Relaxed structures: Si0.40625Ge0.59375/Si0.75Ge0.25 on Si(001)

Each layer is strained to the substrate's lattice, and an alloy is one quasirandom cell.

A superlattice of the two layers (Ge40Si56), relaxed in r2SCAN:
96
Lattice="7.682 0 0 0 7.682 0 0 0 33.4788" pbc="T T T"
Si 3.841 3.834 0.642
Si 3.814 0.005 0.669
Ge -0.001 3.864 0.673
Si 0.029 7.659 0.697
Ge 5.756 0.014 2.066
Ge 1.956 3.843 2.077
Ge 5.726 3.824 2.093
Si 1.929 7.68 2.052
Ge 1.924 1.884 3.484
Si 5.757 1.912 3.495
Ge 1.955 5.799 3.499
Ge 5.729 5.767 3.536
Ge 3.866 1.908 4.915
Ge 7.656 1.911 4.916
Ge 0.014 5.769 4.941
Si 3.828 5.774 4.944
Ge 3.815 3.861 6.34
Ge 7.679 0.004 6.408
Ge 0.027 3.834 6.379
Ge 3.844 7.661 6.37
Si 1.938 0.025 7.783
Si 1.935 3.814 7.787
Ge 5.749 3.871 7.795
Si 5.744 7.654 7.789
Si 1.957 1.916 9.159
Ge 5.727 1.887 9.187
Ge 1.952 5.764 9.161
Si 5.731 5.795 9.19
Ge 0.036 1.887 10.567
Si 3.81 1.913 10.59
Si 3.861 5.77 10.593
Ge 7.659 5.797 10.572
Si 3.845 3.839 11.932
Si 0.024 0 12.005
Si 3.818 0.003 11.958
Ge 7.677 3.842 11.981
Si 1.933 7.671 13.345
Ge 5.75 0.027 13.37
Ge 5.72 3.813 13.395
Ge 1.96 3.854 13.369
Ge 1.929 1.885 14.762
Si 5.75 1.913 14.809
Ge 1.956 5.8 14.802
Ge 5.726 5.768 14.823
Ge 3.851 1.907 16.224
Ge 7.669 1.911 16.21
Ge 0.006 5.772 16.241
Si 3.834 5.777 16.246
Si 7.681 0.008 17.648
Si 0.031 3.834 17.611
Si 3.809 3.864 17.587
Si 3.84 7.661 17.626
Si 5.749 0.014 18.983
Si 1.928 3.844 18.986
Ge 5.753 3.826 18.96
Si 1.93 7.68 18.992
Si 1.952 1.92 20.338
Si 5.727 1.903 20.354
Si 1.924 5.763 20.36
Ge 5.757 5.781 20.395
Ge 0 1.914 21.705
Si 3.837 1.937 21.734
Si 0.032 5.769 21.743
Si 3.807 5.744 21.764
Ge 3.838 0.007 23.146
Si 3.816 3.833 23.118
Ge 0.025 3.858 23.138
Ge 0.002 7.666 23.166
Si 1.925 0.025 24.548
Si 1.948 3.816 24.525
Ge 5.731 3.845 24.544
Si 5.757 7.68 24.566
Si 1.925 1.922 25.907
Si 5.758 1.901 25.934
Ge 1.928 5.761 25.911
Si 5.755 5.782 25.94
Si 0.011 1.919 27.275
Si 3.831 1.916 27.281
Si 3.857 5.767 27.307
Si 7.666 5.764 27.302
Si 0.024 3.834 28.638
Si 3.819 3.838 28.634
Si 0.006 0.008 28.656
Si 3.835 0.005 28.652
Si 5.755 0.025 29.997
Si 1.924 3.846 30.02
Ge 5.76 3.814 30.012
Si 1.927 7.677 30.021
Si 1.947 1.917 31.367
Si 5.735 1.886 31.401
Si 1.924 5.764 31.396
Ge 5.76 5.797 31.414
Ge 0.009 1.886 32.755
Si 3.831 1.911 32.767
Si 0.028 5.793 32.776
Si 3.815 5.768 32.792
